Relaxed structures: P63/mmc NiAs(10-10) on P-4m2 InGaP2(100) [zincblende (110)]

4 cells of NiAs(10-10) on 3 of InGaP2(100), with [1-210] along [011]; the film is strained by −1.7% and −3.4% in the plane and +2.8% along its normal. The learned potential PET-MAD placed the film on the substrate, for up to three pairs of terminations. DFT then relaxed up to 6 Å on each side of the interface, with the rest of the substrate held and the rest of the film rigid, and the same atoms of each slab alone.

The interface (32 As, 18 Ga, 18 In, 32 Ni and 36 P atoms), relaxed in r2SCAN+rVV10:
136
Lattice="3.9847 5.7092 0 -7.9693 5.7092 0 0 0 50.4" pbc="T T F"
P -0.005 1.449 7.406
P -3.989 7.159 7.406
P -0.005 7.159 7.406
Ga -1.996 2.497 8.101
Ga -5.981 8.206 8.101
Ga -1.996 8.206 8.101
In 0.002 0.016 9.543
In -3.983 5.725 9.543
In 0.002 5.725 9.543
P -1.992 4.179 9.718
P 1.992 4.179 9.718
P -1.992 9.888 9.718
P 0.002 1.523 11.627
P -3.983 7.232 11.627
P 0.002 7.232 11.627
Ga -1.99 2.837 11.691
Ga -5.975 8.547 11.691
Ga -1.99 8.547 11.691
In 0 0 13.65
P -1.992 4.161 13.65
P 1.992 4.161 13.65
In -3.985 5.709 13.65
In 0 5.709 13.65
P -1.992 9.87 13.65
P 0 1.548 15.642
Ga -1.992 2.855 15.642
Ga 1.992 2.855 15.642
P -3.985 7.257 15.642
P 0 7.257 15.642
Ga -1.992 8.564 15.642
In 0 0 17.635
P -1.992 4.161 17.635
P 1.992 4.161 17.635
In -3.985 5.709 17.635
In 0 5.709 17.635
P -1.992 9.87 17.635
P 0 1.548 19.627
Ga -1.992 2.855 19.627
Ga 1.992 2.855 19.627
P -3.985 7.257 19.627
P 0 7.257 19.627
Ga -1.992 8.564 19.627
In 0 0 21.619
P -1.992 4.161 21.619
P 1.992 4.161 21.619
In -3.985 5.709 21.619
In 0 5.709 21.619
P -1.992 9.87 21.619
P 0 1.548 23.612
Ga -1.992 2.855 23.612
Ga 1.992 2.855 23.612
P -3.985 7.257 23.612
P 0 7.257 23.612
Ga -1.992 8.564 23.612
P -2.037 4.146 25.569
P 2.007 4.202 25.555
In -7.918 5.693 25.566
In -0.041 5.675 25.566
In -3.991 5.761 25.705
P -1.959 9.848 25.68
P 0.043 1.641 27.471
Ga -2.062 2.756 27.486
Ga -5.905 8.595 27.504
P -0.046 7.196 27.56
P -3.964 7.302 27.758
Ga -1.947 8.615 27.767
P -2.338 4.293 29.192
In -7.812 5.686 29.294
P 2.024 4.307 29.407
In -0.168 5.53 29.441
P -1.903 9.809 29.879
In -4.273 6.167 30.075
As -2.85 3.688 31.388
As -1.155 6.683 31.539
As 0.644 1.12 31.607
As -5.259 9.467 31.579
Ni -1.15 8.974 31.906
Ni -3.139 5.897 32.464
Ni -5.19 7.288 32.486
Ni -3.166 10.261 32.563
Ni -1.152 4.55 32.716
Ni 2.769 5.93 32.712
Ni 0.738 7.453 32.667
Ni 0.825 3.118 32.789
As -5.129 5.162 33.54
As -3.149 8.091 33.494
As -1.201 2.374 33.638
As 0.787 5.296 33.654
As -0.251 8.173 34.614
As -2.216 5.276 34.664
As -6.036 8.021 34.662
As -4.115 10.912 34.66
Ni -2.197 7.424 35.628
Ni -0.169 1.677 35.704
Ni -4.175 4.541 35.72
Ni 1.808 4.533 35.717
Ni -6.148 5.943 35.725
Ni -2.192 3.097 35.762
Ni -0.189 5.995 35.756
Ni -4.163 8.816 35.777
As -0.18 3.822 36.823
As -4.165 6.677 36.823
As 1.812 6.677 36.823
As -2.172 9.532 36.823
As -3.168 3.821 37.811
As -7.153 6.676 37.811
As -1.176 6.676 37.811
As -5.16 9.53 37.811
Ni 0.821 3.108 38.902
Ni -1.18 4.536 38.902
Ni -3.163 5.962 38.902
Ni 2.814 5.962 38.902
Ni -5.165 7.391 38.902
Ni 0.812 7.391 38.902
Ni -1.171 8.817 38.902
Ni -3.172 10.245 38.902
As -1.176 2.395 39.945
As -5.16 5.25 39.945
As 0.817 5.25 39.945
As -3.168 8.104 39.945
As -2.172 5.247 41.051
As -6.157 8.101 41.051
As -0.18 8.101 41.051
As -4.165 10.956 41.051
Ni -0.207 1.691 41.953
Ni -2.141 3.094 41.955
Ni -4.192 4.546 41.953
Ni 1.785 4.546 41.953
Ni -6.125 5.948 41.955
Ni -0.148 5.948 41.955
Ni -2.2 7.401 41.953
Ni -4.133 8.803 41.955
As -0.177 3.82 43.073
As -4.162 6.675 43.073
As 1.815 6.675 43.073
As -2.169 9.53 43.073

The strained slab of P63/mmc NiAs(10-10) alone (32 As and 32 Ni atoms), relaxed in r2SCAN+rVV10:
64
Lattice="3.9847 5.7092 0 -7.9693 5.7092 0 0 0 25.6" pbc="T T F"
As -2.877 3.604 7.013
As 2.536 4.008 7.013
As -6.862 6.459 7.013
As -1.448 6.862 7.013
Ni 0.695 2.833 8.123
Ni -1.035 4.779 8.123
Ni -3.29 5.688 8.123
Ni 3.019 6.164 8.132
Ni 0.625 7.156 8.133
Ni -5.019 7.634 8.122
Ni -0.966 9.019 8.132
Ni -3.36 10.01 8.132
As -1.4 2.544 9.009
As 1.059 5.067 9.011
As -5.385 5.399 9.008
As -2.925 7.922 9.01
As -2.163 5.233 10.153
As -6.147 8.088 10.153
As -0.171 8.088 10.156
As -4.155 10.943 10.156
Ni -0.184 1.676 11.195
Ni -2.171 3.098 11.233
Ni -4.169 4.53 11.196
Ni 1.831 4.512 11.235
Ni -0.155 5.935 11.192
Ni -6.155 5.953 11.232
Ni -2.153 7.366 11.235
Ni -4.139 8.79 11.192
As -0.17 3.806 12.3
As -4.155 6.66 12.3
As 1.822 6.66 12.3
As -2.162 9.515 12.3
As -3.158 3.804 13.288
As -7.143 6.659 13.288
As -1.166 6.659 13.288
As -5.151 9.513 13.288
Ni 0.831 3.091 14.379
Ni -1.17 4.519 14.38
Ni -3.154 5.945 14.379
Ni 2.824 5.945 14.379
Ni -5.155 7.374 14.38
Ni 0.822 7.374 14.38
Ni -1.161 8.8 14.379
Ni -3.162 10.229 14.38
As -1.166 2.378 15.422
As -5.15 5.233 15.422
As 0.827 5.233 15.422
As -3.158 8.087 15.422
As -2.163 5.23 16.528
As -6.147 8.085 16.528
As -0.17 8.085 16.528
As -4.155 10.939 16.528
Ni -0.198 1.675 17.43
Ni -2.131 3.077 17.432
Ni -4.182 4.529 17.43
Ni 1.795 4.529 17.43
Ni -6.116 5.931 17.432
Ni -0.139 5.931 17.432
Ni -2.19 7.384 17.43
Ni -4.123 8.786 17.432
As -0.167 3.803 18.55
As -4.152 6.658 18.55
As 1.825 6.658 18.55
As -2.159 9.513 18.55

The interface (32 As, 18 Ga, 18 In, 32 Ni and 36 P atoms), relaxed in r2SCAN+rVV10:
136
Lattice="3.9847 5.7092 0 -7.9693 5.7092 0 0 0 50.4" pbc="T T F"
P -1.998 3.951 7.488
P 1.987 3.951 7.488
P -1.998 9.66 7.488
In -3.991 5.305 8.055
In -0.006 5.305 8.055
In -3.991 11.014 8.055
P 0.001 1.534 9.628
Ga -1.99 2.845 9.598
P -3.984 7.243 9.628
P 0.001 7.243 9.628
Ga -5.975 8.554 9.598
Ga -1.99 8.554 9.598
P -1.993 4.134 11.628
P 1.992 4.134 11.628
P -1.993 9.843 11.628
In -3.984 5.697 11.66
In 0.001 5.697 11.66
In -3.984 11.406 11.66
P 0 1.548 13.629
Ga -1.992 2.855 13.629
Ga 1.992 2.855 13.629
P -3.985 7.257 13.629
P 0 7.257 13.629
Ga -1.992 8.564 13.629
In 0 0 15.621
P -1.992 4.161 15.621
P 1.992 4.161 15.621
In -3.985 5.709 15.621
In 0 5.709 15.621
P -1.992 9.87 15.621
P 0 1.548 17.613
Ga -1.992 2.855 17.613
Ga 1.992 2.855 17.613
P -3.985 7.257 17.613
P 0 7.257 17.613
Ga -1.992 8.564 17.613
In 0 0 19.606
P -1.992 4.161 19.606
P 1.992 4.161 19.606
In -3.985 5.709 19.606
In 0 5.709 19.606
P -1.992 9.87 19.606
P 0 1.548 21.598
Ga -1.992 2.855 21.598
Ga 1.992 2.855 21.598
P -3.985 7.257 21.598
P 0 7.257 21.598
Ga -1.992 8.564 21.598
In 0 0 23.59
P -1.992 4.161 23.59
P 1.992 4.161 23.59
In -3.985 5.709 23.59
In 0 5.709 23.59
P -1.992 9.87 23.59
Ga 1.956 2.823 25.533
Ga -1.945 8.536 25.509
P -0.042 1.544 25.573
Ga -2.021 2.875 25.64
P -3.971 7.299 25.555
P 0.008 7.196 25.694
P -5.917 4.301 27.334
P 1.913 4.096 27.509
In 3.9 5.6 27.485
In -3.886 5.777 27.55
P -2.012 4.141 27.704
In -0.034 5.714 27.829
Ga -1.783 8.651 29.173
P -0.203 1.562 29.335
Ga -6.07 8.427 29.41
P -3.846 7.456 29.463
Ga -2.147 3.115 29.948
P 0.006 7.214 29.941
As -5.12 3.959 31.347
As -2.973 6.585 31.423
As -0.623 0.788 31.474
As 1.217 3.751 31.486
Ni -2.898 4.334 32.057
Ni -0.821 7.329 32.093
Ni -0.851 3.008 32.423
Ni 1.194 5.917 32.443
Ni -6.782 7.33 32.649
Ni -2.806 8.68 32.642
Ni -4.808 10.143 32.594
Ni -4.788 5.857 32.667
As -2.872 2.33 33.403
As -0.863 5.184 33.376
As -6.803 5.149 33.548
As -4.81 8.031 33.545
As -3.703 5.077 34.527
As 2.117 5.203 34.549
As -1.699 7.92 34.504
As 0.103 2.357 34.568
Ni -3.762 2.981 35.565
Ni -5.764 4.411 35.602
Ni 0.191 4.447 35.618
Ni -1.778 5.837 35.578
Ni -7.775 5.861 35.635
Ni -3.771 7.272 35.606
Ni -5.786 8.716 35.626
Ni -1.8 1.578 35.653
As -1.789 3.712 36.708
As -5.774 6.567 36.708
As 0.203 6.567 36.708
As -3.782 9.421 36.708
As -0.793 0.856 37.696
As -4.778 3.71 37.696
As 1.199 3.71 37.696
As -2.785 6.565 37.696
Ni -0.788 2.997 38.787
Ni -2.789 4.426 38.788
Ni -4.773 5.852 38.787
Ni 1.204 5.852 38.787
Ni -6.774 7.28 38.788
Ni -0.797 7.28 38.788
Ni -2.78 8.706 38.787
Ni -4.782 10.135 38.788
As -2.785 2.284 39.831
As -6.77 5.139 39.831
As -0.793 5.139 39.831
As -4.777 7.994 39.831
As 0.203 2.282 40.936
As -3.782 5.136 40.936
As 2.195 5.136 40.936
As -1.79 7.991 40.936
Ni -1.817 1.581 41.838
Ni -3.75 2.983 41.84
Ni -5.802 4.435 41.838
Ni 0.175 4.435 41.838
Ni -7.735 5.838 41.84
Ni -1.758 5.838 41.84
Ni -3.809 7.29 41.838
Ni -5.743 8.692 41.84
As -1.786 3.71 42.958
As -5.771 6.564 42.958
As 0.206 6.564 42.958
As -3.779 9.419 42.958
